Relaxed surfaces of Zr13Mg4O30 (P-1)

Miller indices refer to the conventional cell with roughly a = 8.0 Å, b = 7.9 Å, c = 9.4 Å, alpha = 75.3°, beta = 87.0°, gamma = 107.1°. A slab's termination, or an adsorbate's site, needn't be the most stable one. Unless it was free, the lattice is the bulk crystal's, which may come from another functional.

A (120) slab (16 Mg, 120 O and 52 Zr atoms), relaxed in r2SCAN:
188
Lattice="9.3986 0 0 1.1528 19.7875 0 0 0 25.8522" pbc="T T F"
O 0.457 0.711 7.536
O 7.251 5.886 7.479
O 8.06 9.381 7.458
O 0.952 3.694 7.689
O 5.021 8.236 7.744
O 4.38 4.997 7.827
O 2.89 14.189 7.844
O 6.583 14.353 7.826
O 3.503 1.094 7.858
O 6.905 2.613 7.936
O 9.808 16.112 7.855
O 3.849 17.759 7.907
O 7.044 18.697 7.9
O 1.81 6.963 8.115
O 5.981 11.677 8.094
Zr 7.069 7.746 8.191
O 9.098 12.838 8.203
Mg 5.553 0.907 8.421
Zr 2.574 16.204 8.393
Zr 2.851 3.036 8.458
Zr 4.829 13.534 8.5
Zr 8.378 14.731 8.512
Zr 3.107 19.7 8.496
Zr 8.848 2.186 8.58
Zr 6.285 4.458 8.599
Zr 7.926 11.018 8.616
Mg 1.687 12.557 8.594
Mg 5.746 17.273 8.609
Zr 8.82 18.082 8.552
Zr 3.784 6.748 8.67
Zr 0.637 5.411 8.813
Zr 4.782 10.097 8.831
Mg 1.097 8.637 9.04
O 3.544 11.831 8.965
O 7.716 0.374 9.074
O 4.561 15.591 9.171
O 7.573 16.543 9.237
O 1.611 18.106 9.156
O 8.398 4.28 9.329
O 3.112 8.985 9.32
O 8.791 7.402 9.398
O 9.861 10.509 9.4
O 4.614 2.927 9.489
O 1.614 1.872 9.588
O 2.364 4.71 9.591
O 5.83 6.461 9.592
O 6.558 9.4 9.558
O 2.226 15.841 10.356
O 5.333 0.531 10.463
O 1.793 12.964 10.496
O 5.144 13.417 10.55
O 7.654 11.535 10.637
O 8.499 14.671 10.639
O 8.928 18.138 10.587
O 3.381 19.27 10.618
O 8.574 2.131 10.676
O 5.716 17.363 10.701
O 3.517 6.793 10.781
O 6.383 4.156 10.863
O 0.46 5.617 11.019
O 4.616 10.459 10.977
Zr 7.42 0.403 11.117
O 1.241 8.519 11.142
Zr 4.439 15.595 11.222
Zr 3.505 12.252 11.34
Zr 1.776 17.904 11.265
Zr 3.256 8.799 11.416
Zr 9.577 10.781 11.429
Zr 5.008 2.645 11.485
Zr 8.443 4.107 11.507
Zr 8.946 7.437 11.485
Mg 7.163 13.283 11.507
Zr 7.661 16.718 11.467
Mg 1.353 1.523 11.593
Mg 2.264 5.031 11.569
Zr 5.428 6.007 11.571
Mg 6.443 9.858 11.553
Zr 1.018 14.488 11.637
Zr 5.177 19.156 11.611
O 8.267 9.291 11.903
O 4.103 4.47 12.004
O 7.489 6.144 12.012
O 2.245 10.762 12.049
O 3.431 1.437 12.112
O 10.416 19.705 12.101
O 5.232 8.132 12.191
O 9.276 12.737 12.204
O 9.855 16.501 12.172
O 3.562 17.125 12.216
O 0.932 3.402 12.302
O 3.192 14.2 12.32
O 6.195 15.265 12.278
O 6.613 1.747 12.399
O 7.215 18.612 12.388
O 8.033 4.024 13.55
O 2.352 5.679 13.453
O 2.903 8.601 13.464
O 6.926 13.013 13.532
O 6.556 10.088 13.637
O 3.923 11.948 13.574
O 10.241 14.476 13.648
O 5.534 5.989 13.74
O 9.662 10.712 13.68
O 4.886 19.081 13.661
O 1.476 1.281 13.84
O 4.862 2.956 13.849
O 9.1 7.508 13.751
O 7.873 16.451 13.804
O 1.851 17.922 13.949
Zr 4.941 8.057 14.241
Zr 9.1 12.725 14.215
Zr 3.537 1.418 14.281
Mg 6.701 2.395 14.283
Zr 0.522 3.319 14.345
Mg 7.612 5.902 14.26
Mg 2.955 13.93 14.345
Mg 3.675 17.355 14.299
Zr 3.958 4.781 14.368
Zr 2.457 10.495 14.385
Zr 9.94 16.432 14.423
Zr 6.862 18.414 14.437
Zr 1.172 19.776 14.367
Zr 6.613 14.961 14.512
Zr 8.342 9.309 14.587
Zr 5.679 11.618 14.63
Zr 1.545 7.022 14.735
O 8.877 18.694 14.71
O 8.506 1.809 14.833
O 5.502 16.754 14.875
O 2.582 3.27 14.989
O 5.448 0.632 15.072
O 0.391 5.294 15.176
O 6.737 7.943 15.234
O 4.402 9.85 15.151
O 1.619 12.542 15.213
O 2.464 15.678 15.215
O 1.19 9.075 15.265
O 4.974 13.796 15.303
O 3.632 6.894 15.389
O 8.325 14.249 15.356
O 7.892 11.372 15.496
O 3.135 0.965 16.261
O 6.602 2.715 16.261
O 7.351 5.553 16.264
O 3.56 17.813 16.294
O 4.352 4.498 16.363
O 0.174 0.023 16.454
O 0.567 3.145 16.523
O 9.656 16.704 16.452
O 7.006 18.228 16.533
O 2.545 10.67 16.616
O 8.507 9.107 16.696
O 5.557 11.622 16.681
O 1.249 7.051 16.778
Mg 9.021 18.576 16.812
O 6.574 15.382 16.887
Zr 8.328 2.015 17.039
Zr 5.336 17.116 17.021
Zr 5.181 0.678 17.183
Mg 4.372 9.94 17.243
Zr 2.192 16.195 17.236
Zr 2.68 2.968 17.253
Zr 9.515 5.24 17.273
Zr 1.298 9.131 17.3
Zr 1.74 12.482 17.34
Mg 8.431 14.656 17.258
Zr 6.114 4.39 17.394
Mg 3.412 6.519 17.432
Zr 7.011 7.513 17.356
Zr 5.289 13.679 17.353
Zr 7.544 11.009 17.459
O 1.02 14.375 17.649
O 7.155 0.462 17.738
Zr 3.049 19.467 17.661
O 4.137 15.536 17.758
O 2.06 4.813 17.916
O 6.269 9.454 17.945
O 4.585 2.428 18.025
O 5.462 6.331 17.994
O 3.074 8.516 17.952
O 9.709 11.101 17.997
O 3.535 12.86 18.026
O 7.228 13.024 18.008
O 5.097 18.977 18.108
O 8.013 3.731 18.163
O 8.508 6.714 18.316
O 1.714 1.539 18.373
O 2.058 17.832 18.394

A (-212) slab (16 Mg, 120 O and 52 Zr atoms), relaxed in r2SCAN:
188
Lattice="12.6658 0 0 -5.4386 14.5542 0 0 0 25.9304" pbc="T T F"
O 6.395 9.295 7.386
O -0.976 4.048 7.556
O 5.578 5.779 7.645
O 0.052 7.307 7.61
O 3.202 8.335 7.718
O -2.523 9.798 7.741
O 9.213 6.566 7.751
O 1.534 1.351 7.899
O 1.278 11.235 7.891
O 1.857 14.106 7.937
O 8.272 3.422 7.957
O 2.315 5.009 8.032
O 4.265 11.606 8.045
O 7.924 12.55 7.985
O -1.709 13.246 8.053
Zr -1.458 6.031 8.191
Zr 5.233 7.765 8.183
Mg 7.533 5.306 8.298
O 9.225 1.13 8.42
Zr 7.274 1.664 8.531
Mg -0.602 9.207 8.529
Zr 6.206 10.976 8.453
Zr 0.313 12.905 8.457
Zr 10.24 2.934 8.647
Zr 2.854 10.189 8.588
Zr -2.886 11.604 8.593
Mg 3.728 13.664 8.613
Zr -5.259 14.507 8.558
Mg 3.368 0.9 8.658
Zr 1.031 3.376 8.678
Zr 1.734 6.891 8.782
Zr 8.99 8.342 8.791
Zr 4.269 4.694 8.921
O 5.32 0.723 9.033
O 5.648 13.653 9.059
O -0.556 2.016 9.219
O 3.124 2.892 9.194
O 6.055 3.652 9.324
O 7.034 7.285 9.326
O 0.14 5.478 9.422
O -1.811 7.827 9.443
O 8.219 10.273 9.372
O 3.953 6.603 9.503
O 1.216 8.881 9.47
O 4.934 9.425 9.47
O -1.005 11.018 9.531
O 10.156 4.753 9.596
O 0.599 12.983 10.439
O -4.945 14.337 10.433
O 7.229 1.673 10.549
O 6.263 11.358 10.465
O 2.837 10.713 10.594
O -3.091 12.226 10.639
O 3.22 0.76 10.693
O 9.95 2.491 10.689
O 3.606 13.775 10.736
O 1.129 3.555 10.769
O 1.772 6.643 10.928
O 8.826 8.359 10.928
Zr 5.371 0.325 11.101
O 4.17 4.422 11.055
O 7.828 5.159 11.111
Zr 5.736 13.294 11.146
Mg -0.447 2.012 11.363
Zr 2.954 2.737 11.406
Zr 6.444 3.565 11.355
Zr 7.248 7.176 11.428
Zr 0.133 5.493 11.509
Mg -2.012 8.055 11.542
Zr 1.616 9.009 11.508
Zr 4.773 10.019 11.501
Zr 8.225 10.589 11.476
Zr -1.041 11.584 11.522
Zr 9.738 4.346 11.601
Mg 3.664 6.456 11.554
O -1.786 6.05 11.731
O 3.489 8.444 11.675
Mg 2.321 12.422 11.65
Zr 8.918 0.98 11.816
Zr -3.446 13.961 11.84
O 6.676 9.265 12.048
O -2.38 10.127 12.012
O 11.028 0.554 12.126
O 5.026 2.151 12.097
O 5.517 6.501 12.122
O -0.114 7.959 12.068
O 0.764 10.91 12.206
O -1.311 13.512 12.206
O 4.555 11.898 12.289
O 7.505 12.599 12.267
O 1.307 1.389 12.396
O 8.295 2.925 12.531
O -0.995 3.698 12.457
O 1.477 14.523 12.458
O 6.262 4.109 13.399
O 2.887 3.335 13.473
O 0.584 5.645 13.534
O 7.642 7.065 13.473
O 4.564 9.69 13.642
O -2.236 8.076 13.725
O 1.614 8.989 13.663
O 8.354 10.678 13.724
O 9.04 0.533 13.808
O 9.531 4.882 13.833
O 3.53 6.48 13.805
O -1.167 11.461 13.918
O 2.442 12.323 13.882
O -3.433 13.629 13.863
Zr 5.639 6.054 14.114
Zr -0.101 7.627 14.091
O 3.677 0.984 14.2
Zr 4.819 2.688 14.329
Mg 6.798 9.166 14.28
O 5.63 13.144 14.256
Mg 10.893 0.578 14.376
Zr 1.758 1.541 14.421
Zr -2.506 10.004 14.408
Zr 4.346 11.569 14.429
Zr 7.503 12.579 14.422
Mg -1.535 13.533 14.388
Zr -1.063 4.297 14.525
Zr 0.893 10.999 14.454
Zr 1.871 14.412 14.502
Zr 8.113 3.469 14.575
Mg 2.338 5.022 14.568
O 6.729 1.875 14.82
Zr 9.186 6.709 14.829
Zr 3.383 8.294 14.784
O 10.387 2.612 14.875
O 0.119 0.391 15.002
O 0.292 13.229 15.002
O 0.763 3.479 15.161
O 4.607 4.543 15.241
O -1.329 6.274 15.237
O 5.513 7.813 15.194
O -0.456 9.362 15.291
O 6.282 10.875 15.336
O 7.328 5.36 15.382
O 1.398 7.251 15.497
O 8.52 8.605 15.492
O 2.856 10.23 15.466
O 4.401 2.281 16.334
O 10.604 0.431 16.428
O -2.542 10.57 16.399
O 1.751 1.555 16.508
O 4.185 12.163 16.46
O 7.903 12.707 16.46
O -1.736 13.761 16.487
O 8.502 3.381 16.606
O 0.9 11.315 16.559
O 2.085 14.303 16.604
O -1.232 4.141 16.737
O 2.447 5.018 16.711
O 9.237 6.31 16.898
O 3.471 7.935 16.871
Zr 10.288 2.34 17.01
Zr 0.158 0.143 17.148
Zr 0.129 13.246 17.139
Zr 0.86 3.658 17.253
Zr 4.317 4.1 17.284
Mg -1.477 6.134 17.273
Mg 5.39 7.924 17.317
Zr -0.661 9.984 17.338
Zr 6.265 11.399 17.342
Zr 7.284 5.37 17.4
Zr 1.712 7.081 17.372
Mg -2.945 12.381 17.402
O 5.332 5.904 17.51
Zr 8.805 8.683 17.473
Zr 2.913 10.612 17.477
Mg 7.024 1.728 17.632
Zr 3.35 1.003 17.74
Zr 3.885 13.823 17.747
O -0.423 2.025 17.898
O -1.838 8.342 17.877
O 1.195 9.038 17.945
O 4.854 9.982 17.885
O 6.285 3.612 17.973
O 0.357 5.683 18.031
O 7.262 7.482 17.994
O 7.841 10.353 18.04
O 5.344 0.468 18.179
O -1.024 11.79 18.189
O 5.917 13.253 18.213
O 8.98 1.255 18.285
O -3.599 14.281 18.32
O 2.867 2.986 18.374
O 2.723 12.293 18.544

A (113) slab (16 Mg, 120 O and 52 Zr atoms), relaxed in r2SCAN with the first 82 atoms held:
188
Lattice="12.8044 0 0 5.1174 14.8145 0 0 0 25.7661" pbc="T T F"
O 8.945 6.316 10.72
O 5.041 7.348 10.695
O 10.699 12.068 10.672
O 7.463 0.456 10.926
O 3.64 1.177 10.945
O 11.807 5.362 10.892
O 11.245 9.103 10.898
O 13.455 11.412 10.895
O 9.885 2.833 10.951
Zr 9.593 0.805 11.216
Zr 13.982 6.029 11.24
Zr 13.353 9.367 11.34
Zr 12.225 13.276 11.331
Zr 0 0 11.444
Zr 2.423 2.769 11.428
Zr 10.724 7.167 11.394
Mg 9.608 10.485 11.371
Mg 6.124 11.477 11.411
Mg 11.798 3.338 11.477
Mg 8.314 4.33 11.517
Zr 4.569 5.448 11.548
Zr 7.198 7.647 11.494
Zr 15.499 12.046 11.46
Zr 5.696 1.538 11.557
Zr 3.94 8.786 11.649
Zr 8.328 14.009 11.672
O 8.037 11.981 11.937
O 14.282 13.638 11.943
O 4.467 3.403 11.993
O 6.677 5.711 11.99
O 6.115 9.452 11.996
O 10.459 14.358 11.962
O 7.223 2.746 12.216
O 12.881 7.467 12.193
O 8.976 8.499 12.169
O 13.743 4.162 12.304
O 2.925 6.474 12.311
O 4.481 12.891 12.306
O 15.252 10.138 12.395
O 1.681 0.293 12.51
O 11.489 1.2 12.458
O 12.875 9.852 13.308
O 9.879 10.759 13.256
O 9.113 0.914 13.371
O 8.635 4.578 13.455
O 10.622 6.89 13.462
O 12.197 12.975 13.46
O 2.583 2.554 13.597
O 11.483 3.585 13.573
O 4.337 8.306 13.55
O 5.445 1.6 13.77
O 4.883 5.341 13.776
O 7.093 7.649 13.773
O 6.218 11.508 13.804
O 15.2 12.229 13.823
O 8.64 13.885 13.829
Zr 7.62 2.266 14.117
Zr 8.349 11.858 14.094
Zr 6.991 5.604 14.218
Mg 3.246 6.722 14.249
Zr 5.863 9.514 14.209
Zr 4.362 3.405 14.272
Mg 12.566 7.715 14.289
Zr 9.137 8.283 14.338
Zr 11.56 11.052 14.322
Zr 13.982 13.821 14.306
Mg 1.952 0.567 14.395
Zr 11.011 1.686 14.426
Zr 13.641 3.885 14.372
Zr 4.452 12.59 14.435
Mg 10.553 14.39 14.355
Zr 10.382 5.023 14.527
Zr 14.771 10.247 14.55
O 14.479 8.219 14.815
O 7.92 9.875 14.821
O 4.097 10.596 14.84
O 13.119 1.949 14.868
O 12.557 5.69 14.874
O 16.027 14.455 14.871
O 2.614 4.736 15.046
O 6.519 3.704 15.071
O 5.978 13.798 15.094
O 4.532 3.856 7.287
O 8.271 11.836 7.624
O 7.738 2.571 7.662
O 9.174 8.395 7.672
O 12.191 0.876 7.846
O 6.923 5.932 7.846
O 13.735 4.193 7.871
O 5.562 9.313 7.888
O 11.536 10.995 7.889
O 4.922 12.682 7.917
O 2.143 0.29 7.957
O 10.051 4.996 7.968
O 15.307 10.065 8.04
O 10.582 14.538 7.994
O 3.439 6.708 8.176
Zr 6.3 3.904 8.291
Zr 7.603 9.847 8.327
Zr 3.142 4.718 8.414
Zr 13.426 2.164 8.492
Zr 6.915 13.103 8.478
Mg 16.315 14.15 8.496
Zr 8.708 6.475 8.622
Mg 5.39 7.219 8.579
Zr 4.338 10.836 8.556
Mg 7.243 0.706 8.701
Mg 14.812 8.07 8.664
Zr 10.402 12.582 8.712
Zr 3.912 0.872 8.812
Zr 9.437 3.026 8.829
Zr 12.026 5.226 8.753
Zr 10.859 9.194 8.757
Zr 13.597 11.302 8.758
O 9.263 0.99 9.114
O 2.735 2.603 9.068
O 11.666 3.283 9.138
O 12.502 13.136 9.11
O 10.946 7.154 9.156
O 13.054 9.357 9.153
O 13.643 6.431 9.291
O 15.332 12.331 9.291
O 6.518 11.168 9.445
O 5.695 2.002 9.464
O 7.359 8.08 9.508
O 9.303 10.238 9.472
O 8.004 4.219 9.585
O 5.01 4.882 9.609
O 8.798 13.706 9.58
O 6.41 13.627 10.413
O 16.245 14.51 10.387
O 2.651 4.673 10.523
O 13.435 1.925 10.591
O 14.98 8.307 10.622
O 4.17 10.658 10.591
O 9.384 2.745 15.144
O 7.39 0.394 15.175
O 8.908 6.379 15.243
O 10.93 9.127 15.175
O 13.236 11.356 15.379
O 10.268 12.24 15.353
O 6.549 6.17 16.157
O 3.555 6.833 16.181
O 7.879 12.16 16.186
O 2.257 0.814 16.294
O 4.201 2.972 16.259
O 5.865 9.05 16.302
O 10.16 14.699 16.321
O 10.721 4.621 16.475
O 14.15 13.536 16.475
O 11.31 1.695 16.613
O 13.418 3.898 16.61
O 12.698 7.769 16.628
O 8.825 8.449 16.698
O 15.102 10.062 16.652
O 16.979 12.731 16.656
Zr 14.927 8.027 16.938
Zr 0.701 1.858 17.009
Zr 12.339 5.826 17.013
Zr 7.647 10.18 16.955
Zr 15.885 14.565 17.008
Mg 9.552 2.982 17.102
Zr 2.852 4.577 17.144
Mg 4.317 10.346 17.065
Zr 6.275 13.285 17.054
Zr 7.221 0.216 17.21
Mg 6.17 3.833 17.187
Zr 10.938 8.888 17.274
Mg 13.167 11.717 17.27
Zr 9.763 12.763 17.288
Zr 3.957 1.205 17.439
Zr 8.418 6.334 17.352
Zr 5.26 7.148 17.475
O 8.121 4.344 17.59
O 9.057 0.987 17.726
O 14.313 6.056 17.798
O 9.417 10.762 17.81
O 6.095 11.329 17.772
O 11.755 13.185 17.849
O 0.023 0.057 17.877
O 5.998 1.739 17.878
O 4.637 5.12 17.92
O 10.629 6.859 17.895
O 12.174 10.176 17.92
O 2.386 2.657 18.094
O 3.821 8.481 18.104
O 8.406 14.031 18.142
O 7.028 7.196 18.479

A (2-21) slab (16 Mg, 120 O and 52 Zr atoms), relaxed in r2SCAN with the first 78 atoms held:
188
Lattice="9.4741 0 0 0.076 20.0244 0 0 0 25.8869" pbc="T T F"
O 0.418 8.948 10.899
O 2.408 19.74 10.88
O 5.031 0.85 10.997
O 3.117 6.856 10.986
O 1.118 12.906 10.961
O 7.529 14.908 11.035
O 0.08 5.759 11.131
Zr 1.105 1.579 11.328
Zr 2.545 8.802 11.257
Zr 8.416 7.574 11.441
Zr 6.311 13.095 11.373
Zr 4.301 18.992 11.375
Mg 7.322 0.527 11.52
Zr 4.683 2.804 11.505
Mg 2.043 5.082 11.49
Mg 5.758 9.848 11.549
Zr 0.137 14.65 11.456
Mg 3.684 15.786 11.46
Zr 5.14 6.641 11.634
Zr 9.305 10.983 11.553
Zr 3.131 12.538 11.637
Zr 1.026 18.06 11.568
Zr 8.261 4.03 11.682
Zr 6.897 16.831 11.753
O 9.362 19.875 11.878
O 4.334 4.759 12.012
O 1.912 10.725 11.974
O 8.323 12.727 12.048
O 6.325 18.778 12.024
O 7.034 5.894 12.13
O 9.024 16.685 12.11
O 6.728 2.656 12.305
O 0.614 3.393 12.404
O 7.815 9.617 12.384
O 4.9 11.754 12.36
O 2.755 14.405 12.426
O 2.86 17.592 12.393
O 4.775 8.465 12.571
O 5.357 15.904 12.632
O 1.651 1.12 13.255
O 2.233 8.558 13.316
O 4.253 2.618 13.461
O 2.108 5.27 13.527
O 8.668 7.407 13.503
O 6.394 13.631 13.482
O 4.224 19.456 13.494
O 0.28 14.367 13.582
O 7.458 0.338 13.776
O 8.159 4.297 13.839
O 9.448 11.13 13.757
O 5.096 6.298 13.913
O 2.674 12.265 13.875
O 0.76 18.27 13.863
O 7.196 17.173 14.009
Zr 0.111 0.192 14.134
Zr 8.221 12.994 14.205
Zr 3.877 4.485 14.25
Zr 7.177 6.04 14.334
Mg 1.25 7.176 14.338
Zr 1.868 10.382 14.253
Zr 6.058 18.988 14.319
Mg 3.324 1.238 14.427
Zr 6.871 2.373 14.431
Zr 8.066 9.45 14.446
Mg 4.965 11.942 14.397
Zr 2.325 14.219 14.382
Mg 9.16 16.496 14.367
Zr 0.697 3.928 14.514
Zr 2.783 18.056 14.512
Zr 4.463 8.221 14.63
Zr 5.903 15.444 14.559
O 6.928 11.265 14.755
O 8.953 2.115 14.851
O 5.89 4.117 14.926
O 3.891 10.168 14.901
O 1.977 16.173 14.889
O 6.59 8.075 14.988
O 4.676 17.308 15.007
O 6.251 18.607 7.567
O 6.897 2.147 7.702
O 7.279 5.927 7.691
O 1.901 11.054 7.669
O 0.085 19.961 7.743
O 8.967 16.422 7.762
O 3.543 1.714 7.898
O 3.838 4.78 7.894
O 5.244 11.11 7.854
O 2.781 17.478 7.931
O 4.655 8.172 7.957
O 7.64 9.413 8.047
O 0.403 3.492 8.073
O 5.575 15.563 8.122
O 2.478 14.367 8.252
Zr 3.572 10.134 8.433
Zr 4.916 17.531 8.371
Mg 8.11 18.582 8.43
Zr 8.667 1.633 8.529
Mg 5.97 4.477 8.493
Zr 6.646 7.641 8.521
Zr 2.5 3.288 8.574
Zr 7.057 11.306 8.619
Zr 1.33 16.132 8.58
Zr 5.433 1.138 8.744
Mg 4.508 13.933 8.69
Zr 2.026 19.571 8.731
Zr 3.418 6.597 8.789
Mg 0.184 9.167 8.844
Zr 1.401 12.644 8.844
Zr 7.549 15.356 8.822
Zr 9.102 5.373 8.852
O 6.766 13.33 8.94
O 2.182 8.516 8.971
O 1.72 5.465 9.117
O 4.17 19.404 9.103
O 8.713 7.372 9.244
O 9.444 14.375 9.236
O 1.323 1.402 9.265
O 9.238 11.224 9.41
O 7.308 0.296 9.493
O 0.746 18.171 9.528
O 5.239 3.007 9.573
O 5.268 6.158 9.591
O 3.182 12.043 9.595
O 7.296 17.15 9.724
O 7.667 4.401 9.769
O 4.072 9.724 10.374
O 4.71 17.2 10.445
O 6.695 11.209 10.524
O 8.753 2.191 10.633
O 6.573 8.08 10.616
O 1.603 15.987 10.62
O 2.643 3.107 10.68
O 4.596 13.948 10.683
O 2.412 3.075 15.204
O 4.365 13.916 15.207
O 5.404 1.036 15.267
O 0.435 8.944 15.271
O 7.729 14.833 15.254
O 0.313 5.814 15.363
O 2.374 19.848 15.442
O 2.936 7.299 15.513
O 8.815 12.622 16.117
O 9.262 19.897 16.163
O 3.826 4.981 16.291
O 1.74 10.866 16.296
O 1.769 14.017 16.314
O 9.174 16.727 16.394
O 6.338 18.877 16.358
O 7.244 5.8 16.476
O 7.769 9.652 16.643
O 5.685 15.621 16.621
O 7.038 2.649 16.651
O 5.288 11.559 16.77
O 2.914 17.644 16.783
O 0.242 3.693 16.947
O 4.826 8.508 16.916
Zr 5.607 4.38 17.042
Mg 6.824 7.856 17.043
Zr 7.38 11.651 17.035
Zr 8.933 1.667 17.065
Zr 3.59 10.426 17.098
Zr 1.575 15.885 17.143
Mg 2.5 3.09 17.197
Zr 5.058 17.477 17.156
Zr 5.678 0.892 17.307
Zr 9.425 5.718 17.268
Zr 4.508 13.736 17.313
Zr 0.362 9.383 17.366
Mg 1.038 12.546 17.394
Zr 7.816 15.391 17.358
Zr 3.436 6.889 17.454
Mg 8.449 18.465 17.457
Zr 2.168 19.517 17.516
O 4.53 2.657 17.635
O 1.433 1.46 17.765
O 8.842 7.611 17.84
O 6.605 13.531 17.814
O 2.353 8.852 17.93
O 1.764 5.913 18.033
O 3.17 12.243 17.993
O 3.465 15.309 17.988
O 4.303 19.57 17.956
O 7.515 0.601 18.125
O 6.999 17.087 18.144
O 5.107 5.969 18.217
O 9.203 11.097 18.196
O 0.111 14.876 18.185
O 0.833 18.44 18.32
